Relaxed crystal structures

Cd3NpO6 (R-3), relaxed in r2SCAN:
{"group": "R-3", "cell": {"a": 9.446, "c": 11.147}, "sites": [["Cd", "18f", 0.0407, 0.2692, 0.2088], ["Np", "3a", 0, 0, 0], ["Np", "3b", 0, 0, 0.5], ["O", "18f", 0.0223, 0.1844, 0.8872], ["O", "18f", 0.0241, 0.1967, 0.4003]]}

Th3NpN6 (R-3), relaxed in r2SCAN:
{"group": "R-3", "cell": {"a": 10.056, "c": 11.686}, "sites": [["Th", "18f", 0.0377, 0.2661, 0.2103], ["Np", "3a", 0, 0, 0], ["Np", "3b", 0, 0, 0.5], ["N", "18f", 0.026, 0.179, 0.8813], ["N", "18f", 0.0332, 0.2062, 0.4092]]}
